Relaxed structures: P42/mnm TiO2(100) on P4/nmm PbBrF(001)

4 cells of TiO2(100) on 3 of PbBrF(001), with [001] along [110]; the film is strained by −0.2% and −3.5% in the plane and +2.4% along its normal. The learned potential PET-MAD placed the film on the substrate, for up to three pairs of terminations. DFT then relaxed up to 6 Å on each side of the interface, with the rest of the substrate held and the rest of the film rigid, and the same atoms of each slab alone.

The interface (18 Br, 18 F, 64 O, 18 Pb and 32 Ti atoms), relaxed in r2SCAN+rVV10:
150
Lattice="4.1742 4.1742 0 -8.3485 4.1742 0 0 0 56" pbc="T T F"
Br -6.257 4.18 7.325
Br -2.083 4.18 7.325
Br 2.092 4.18 7.325
Pb -0.005 2.081 8.601
Pb -4.179 6.255 8.601
Pb -0.005 6.255 8.601
F 0.002 0.003 10.065
F -2.082 2.089 10.062
F -4.172 4.177 10.065
F 0.002 4.177 10.065
F -6.256 6.263 10.062
F -2.082 6.263 10.062
Pb -6.261 4.176 11.522
Pb -2.087 4.176 11.522
Pb 2.087 4.176 11.522
Br -4.174 2.087 12.733
Br 0 2.087 12.733
Br -4.174 6.261 12.733
Br -6.261 4.174 14.993
Br -2.087 4.174 14.993
Br 2.087 4.174 14.993
Pb -4.174 2.087 16.185
Pb 0 2.087 16.185
Pb -4.174 6.261 16.185
F 0 0 17.638
F -2.087 2.087 17.638
F 2.087 2.087 17.638
F -4.174 4.174 17.638
F 0 4.174 17.638
F -2.087 6.261 17.638
Pb -6.261 4.174 19.09
Pb -2.087 4.174 19.09
Pb 2.087 4.174 19.09
Br -4.174 2.087 20.283
Br 0 2.087 20.283
Br -4.174 6.261 20.283
Br -6.261 4.174 22.543
Br -2.087 4.174 22.543
Br 2.087 4.174 22.543
Pb 0 2.085 23.719
Pb 0 6.258 23.72
Pb -4.176 6.258 23.755
F -0.045 0.024 25.154
F -2.087 2.083 25.204
F 2.058 2.122 25.155
F -4.141 4.143 25.156
F -0.005 4.172 25.205
F -2.061 6.219 25.156
Pb -6.251 4.163 26.628
Pb -2.082 4.17 26.618
Pb 2.089 4.174 26.6
Br -4.186 6.254 27.657
Br 0.071 1.993 27.91
Br -4.272 2.162 27.928
O -5.186 5.075 30.45
O -2.08 1.96 30.46
O 0.01 4.076 30.47
O -3.096 7.175 30.457
Ti -0.622 2.606 31.379
Ti -5.829 3.639 31.4
Ti 1.46 4.696 31.415
Ti -3.75 5.733 31.403
O 1.267 2.8 32.146
O -0.819 0.716 32.153
O -3.945 3.848 32.161
O -1.865 5.927 32.16
O -1.401 3.381 32.853
O -6.62 4.429 32.855
O 0.684 5.473 32.873
O -4.536 6.517 32.854
Ti 2.023 2.042 33.675
Ti -3.189 3.086 33.683
Ti 4.112 4.132 33.675
Ti -1.105 5.17 33.682
O 0.373 1.609 34.544
O -4.846 2.652 34.549
O 2.458 3.696 34.543
O -2.755 4.737 34.551
O -2.235 2.129 35.172
O -0.149 4.215 35.172
O -5.366 5.26 35.167
O -3.28 7.346 35.168
Ti -0.57 2.543 36.043
Ti -5.787 3.587 36.043
Ti 1.518 4.63 36.043
Ti -3.7 5.674 36.043
O -0.981 0.875 36.942
O 1.106 2.962 36.942
O -4.112 4.005 36.942
O -2.024 6.092 36.942
O -1.504 3.486 37.495
O -6.722 4.53 37.495
O 0.583 5.573 37.495
O -4.635 6.617 37.495
Ti -3.179 3.065 38.392
Ti -1.091 5.152 38.392
Ti -6.309 6.195 38.392
Ti -4.222 8.282 38.392
O 0.367 1.608 39.291
O -4.85 2.652 39.291
O 2.455 3.696 39.291
O -2.763 4.739 39.291
O -2.241 2.129 39.846
O -0.154 4.216 39.846
O -5.372 5.26 39.846
O -3.285 7.347 39.846
Ti -0.57 2.543 40.743
Ti -5.787 3.587 40.743
Ti 1.518 4.63 40.743
Ti -3.7 5.674 40.743
O -0.981 0.875 41.641
O 1.106 2.962 41.641
O -4.112 4.005 41.641
O -2.024 6.092 41.641
O -1.504 3.486 42.195
O -6.722 4.53 42.195
O 0.583 5.573 42.195
O -4.635 6.617 42.195
Ti -3.179 3.065 43.091
Ti -1.091 5.152 43.091
Ti -6.309 6.195 43.091
Ti -4.222 8.282 43.091
O 0.39 1.595 43.979
O -4.828 2.639 43.979
O 2.477 3.682 43.979
O -2.74 4.726 43.979
O -2.224 2.121 44.584
O -0.137 4.208 44.584
O -5.355 5.252 44.584
O -3.268 7.339 44.584
Ti -0.593 2.565 45.458
Ti -5.811 3.609 45.458
Ti 1.494 4.652 45.458
Ti -3.724 5.696 45.458
O -0.889 0.785 46.298
O 1.198 2.872 46.298
O -4.019 3.916 46.298
O -1.932 6.003 46.298
O -1.339 3.328 46.977
O -6.557 4.371 46.977
O 0.748 5.415 46.977
O -4.469 6.458 46.977
Ti 1.983 2.079 47.742
Ti -3.235 3.122 47.742
Ti 4.07 4.166 47.742
Ti -1.148 5.209 47.742
O 0.558 1.421 48.698
O -4.66 2.465 48.698
O 2.645 3.509 48.698
O -2.573 4.552 48.698

The strained slab of P42/mnm TiO2(100) alone (64 O and 32 Ti atoms), relaxed in r2SCAN+rVV10:
96
Lattice="4.1742 4.1742 0 -8.3485 4.1742 0 0 0 32" pbc="T T F"
O -2.067 1.944 6.871
O 0.021 4.03 6.871
O -5.197 5.073 6.871
O -3.111 7.161 6.871
Ti -0.64 2.603 7.825
Ti -5.858 3.646 7.825
Ti 1.447 4.69 7.825
Ti -3.771 5.733 7.825
O -0.841 0.717 8.592
O 1.247 2.804 8.592
O -3.971 3.848 8.593
O -1.884 5.935 8.592
O -1.425 3.389 9.281
O -6.643 4.432 9.282
O 0.662 5.476 9.281
O -4.556 6.519 9.282
Ti 2.007 2.042 10.109
Ti -3.211 3.087 10.11
Ti 4.093 4.129 10.11
Ti -1.123 5.173 10.109
O 0.358 1.605 10.983
O -4.86 2.649 10.983
O 2.445 3.692 10.983
O -2.772 4.736 10.983
O -2.25 2.126 11.599
O -0.163 4.213 11.599
O -5.381 5.256 11.599
O -3.294 7.344 11.599
Ti -0.586 2.542 12.475
Ti -5.804 3.586 12.475
Ti 1.501 4.63 12.475
Ti -3.717 5.673 12.475
O -0.998 0.874 13.373
O 1.089 2.961 13.373
O -4.129 4.005 13.373
O -2.041 6.092 13.373
O -1.521 3.486 13.927
O -6.738 4.529 13.927
O 0.566 5.573 13.927
O -4.651 6.617 13.927
Ti -3.196 3.064 14.824
Ti -1.108 5.151 14.824
Ti -6.326 6.195 14.824
Ti -4.239 8.282 14.824
O 0.351 1.608 15.723
O -4.867 2.652 15.723
O 2.438 3.695 15.723
O -2.78 4.739 15.723
O -2.258 2.129 16.277
O -0.171 4.216 16.277
O -5.389 5.259 16.277
O -3.301 7.346 16.277
Ti -0.586 2.542 17.174
Ti -5.804 3.586 17.174
Ti 1.501 4.63 17.174
Ti -3.717 5.673 17.174
O -0.998 0.874 18.073
O 1.089 2.961 18.073
O -4.129 4.005 18.073
O -2.041 6.092 18.073
O -1.521 3.486 18.626
O -6.738 4.529 18.626
O 0.566 5.573 18.626
O -4.651 6.617 18.626
Ti -3.196 3.064 19.523
Ti -1.108 5.151 19.523
Ti -6.326 6.195 19.523
Ti -4.239 8.282 19.523
O 0.373 1.595 20.411
O -4.845 2.638 20.411
O 2.461 3.682 20.411
O -2.757 4.725 20.411
O -2.241 2.12 21.015
O -0.154 4.208 21.015
O -5.372 5.251 21.015
O -3.285 7.338 21.015
Ti -0.61 2.565 21.89
Ti -5.828 3.608 21.89
Ti 1.477 4.652 21.89
Ti -3.741 5.695 21.89
O -0.906 0.785 22.73
O 1.182 2.872 22.73
O -4.036 3.915 22.73
O -1.949 6.003 22.73
O -1.356 3.327 23.409
O -6.574 4.371 23.409
O 0.731 5.415 23.409
O -4.486 6.458 23.409
Ti 1.966 2.078 24.173
Ti -3.252 3.122 24.173
Ti 4.053 4.165 24.173
Ti -1.165 5.209 24.173
O 0.541 1.421 25.129
O -4.677 2.465 25.129
O 2.628 3.508 25.129
O -2.59 4.552 25.129
